Relaxed crystal structures

Pt5Sb3 (Pbam), relaxed in r2SCAN:
{"group": "Pbam", "cell": {"a": 6.367, "b": 12.447, "c": 3.91}, "sites": [["Sb", "2a", 0, 0, 0], ["Sb", "4h", 0.5394, 0.1464, 0.5], ["Pt", "2c", 0, 0.5, 0], ["Pt", "4g", 0.2598, 0.1867, 0], ["Pt", "4h", 0.4456, 0.3522, 0.5]]}

Pt5In3 (Pbam), relaxed in r2SCAN:
{"group": "Pbam", "cell": {"a": 5.745, "b": 11.397, "c": 4.13}, "sites": [["In", "2a", 0, 0, 0], ["In", "4h", 0.2967, 0.1406, 0.5], ["Pt", "2c", 0, 0.5, 0], ["Pt", "4g", 0.0343, 0.2421, 0], ["Pt", "4h", 0.273, 0.3875, 0.5]]}

Pt5In3 (Cmmm), relaxed in r2SCAN:
{"group": "Cmmm", "cell": {"a": 7.848, "b": 8.245, "c": 4.175}, "sites": [["In", "2a", 0, 0, 0], ["In", "4j", 0, 0.2807, 0.5], ["Pt", "2b", 0.5, 0, 0], ["Pt", "4e", 0.25, 0.25, 0], ["Pt", "4h", 0.2242, 0, 0.5]]}

Pt5Si3 (Pbam), relaxed in r2SCAN:
{"group": "Pbam", "cell": {"a": 6.169, "b": 11.523, "c": 3.403}, "sites": [["Si", "2a", 0, 0, 0], ["Si", "4h", 0.4476, 0.1694, 0.5], ["Pt", "2c", 0, 0.5, 0], ["Pt", "4g", 0.1784, 0.1799, 0], ["Pt", "4h", 0.3194, 0.3754, 0.5]]}

Pt5Ga3 (Pbam), relaxed in r2SCAN:
{"group": "Pbam", "cell": {"a": 5.516, "b": 10.949, "c": 3.943}, "sites": [["Ga", "2a", 0, 0, 0], ["Ga", "4h", 0.3285, 0.1426, 0.5], ["Pt", "2c", 0, 0.5, 0], ["Pt", "4g", 0.0734, 0.2287, 0], ["Pt", "4h", 0.2901, 0.3925, 0.5]]}

Pt5In3 (R3m), relaxed in r2SCAN:
{"group": "R3m", "cell": {"a": 11.193, "c": 20.754}, "sites": [["Pt", "3a", 0, 0, 0.3333], ["Pt", "18c", 0.2515, 0.0003, 0.1041], ["Pt", "9b", 0.2518, 0.7482, 0.109], ["Pt", "9b", 0.7505, 0.2495, 0.1054], ["Pt", "18c", 0.2493, -0.0027, 0.8944], ["Pt", "9b", 0.2518, 0.7482, 0.8898], ["Pt", "9b", 0.7497, 0.2503, 0.8942], ["In", "3a", 0, 0, 0.1064], ["In", "9b", 0.5005, 0.4995, 0.1118], ["In", "3a", 0, 0, 0.8883], ["In", "9b", 0.4994, 0.5006, 0.887], ["In", "3a", 0, 0, 0.6671], ["In", "9b", 0.1779, 0.8221, -0.0002], ["In", "9b", 0.835, 0.165, -0.0013]]}

Pt5Ga3 (Pmmm), relaxed in r2SCAN:
{"group": "Pmmm", "cell": {"a": 3.761, "b": 7.977, "c": 3.977}, "sites": [["Ga", "1a", 0, 0, 0], ["Ga", "2n", 0, 0.2695, 0.5], ["Pt", "1e", 0, 0.5, 0], ["Pt", "2o", 0.5, 0.2381, 0], ["Pt", "1d", 0.5, 0, 0.5], ["Pt", "1h", 0.5, 0.5, 0.5]]}

Pt5Ga3 (Pmma), relaxed in r2SCAN:
{"group": "Pmma", "cell": {"a": 15.908, "b": 3.89, "c": 3.921}, "sites": [["Pt", "2a", 0, 0, 0], ["Pt", "2d", 0, 0.5, 0.5], ["Pt", "2e", 0.25, 0, 0.152], ["Pt", "4j", 0.1305, 0.5, 0.9697], ["Ga", "2f", 0.25, 0.5, 0.5582], ["Ga", "4i", 0.1129, 0, 0.5025]]}

Pt5Al3 (Cmmm), relaxed in r2SCAN:
{"group": "Cmmm", "cell": {"a": 7.384, "b": 7.969, "c": 3.957}, "sites": [["Al", "2a", 0, 0, 0], ["Al", "4j", 0, 0.2836, 0.5], ["Pt", "2b", 0.5, 0, 0], ["Pt", "4e", 0.25, 0.25, 0], ["Pt", "4h", 0.2077, 0, 0.5]]}
